Relaxed structures: P63/mmc SrCuAs(0001) on P63/mmc WSe2(0001)

4 cells of SrCuAs(0001) on 7 of WSe2(0001), with [2-1-10] along [5-4-10]; the film is strained by +2.9% and +2.9% in the plane and −1.8% along its normal. The learned potential PET-MAD placed the film on the substrate, for up to three pairs of terminations. DFT then relaxed up to 6 Å on each side of the interface, with the rest of the substrate held and the rest of the film rigid, and the same atoms of each slab alone.

The strained slab of P63/mmc SrCuAs(0001) alone (24 As, 24 Cu and 24 Sr atoms), relaxed in r2SCAN+rVV10:
72
Lattice="-1.6497 8.5719 0 -6.5986 -5.7146 0 0 0 38.4" pbc="T T F"
Sr -3.618 -1.698 7.089
Sr -4.442 2.588 7.089
Cu -6.25 -2.205 8.67
As -5.379 0.181 8.654
Cu -7.075 2.082 8.67
As -6.204 4.467 8.654
Cu -2.786 0.684 8.823
As -2.044 3.048 8.842
Cu -3.61 4.97 8.823
As -2.869 7.334 8.841
Sr -0.378 1.147 10.816
Sr -1.202 5.433 10.816
Sr -3.702 -1.713 10.887
Sr -4.527 2.573 10.887
As -6.164 -2.186 12.934
Cu -5.339 0.195 12.934
As -2.864 0.671 12.934
As -6.988 2.1 12.934
Cu -2.039 3.052 12.934
Cu -6.164 4.481 12.934
As -3.689 4.957 12.934
Cu -2.864 7.338 12.934
Sr -3.689 -1.71 15.023
Sr -0.39 1.147 15.023
Sr -4.514 2.576 15.023
Sr -1.215 5.433 15.023
Cu -6.164 -2.186 17.112
As -5.339 0.195 17.112
Cu -2.864 0.671 17.112
Cu -6.988 2.1 17.112
As -2.039 3.052 17.112
As -6.164 4.481 17.112
Cu -3.689 4.957 17.112
As -2.864 7.338 17.112
Sr -3.689 -1.71 19.201
Sr -0.39 1.147 19.201
Sr -4.514 2.576 19.201
Sr -1.215 5.433 19.201
As -6.164 -2.186 21.29
Cu -5.339 0.195 21.29
As -2.864 0.671 21.29
As -6.988 2.1 21.29
Cu -2.039 3.052 21.29
Cu -6.164 4.481 21.29
As -3.689 4.957 21.29
Cu -2.864 7.338 21.29
Sr -3.689 -1.71 23.379
Sr -0.39 1.147 23.379
Sr -4.514 2.576 23.379
Sr -1.215 5.433 23.379
Cu -6.164 -2.186 25.468
As -5.339 0.195 25.468
Cu -2.864 0.671 25.468
Cu -6.988 2.1 25.468
As -2.039 3.052 25.468
As -6.164 4.481 25.468
Cu -3.689 4.957 25.468
As -2.864 7.338 25.468
Sr -0.379 1.152 27.507
Sr -1.203 5.438 27.507
Sr -3.706 -1.712 27.569
Sr -4.531 2.574 27.569
Cu -2.127 3.036 29.535
Cu -2.952 7.322 29.535
As -2.861 0.674 29.558
As -3.686 4.96 29.558
As -6.129 -2.176 29.704
Cu -5.242 0.211 29.691
As -6.954 2.11 29.704
Cu -6.067 4.497 29.691
Sr -0.451 1.141 31.298
Sr -1.275 5.427 31.298
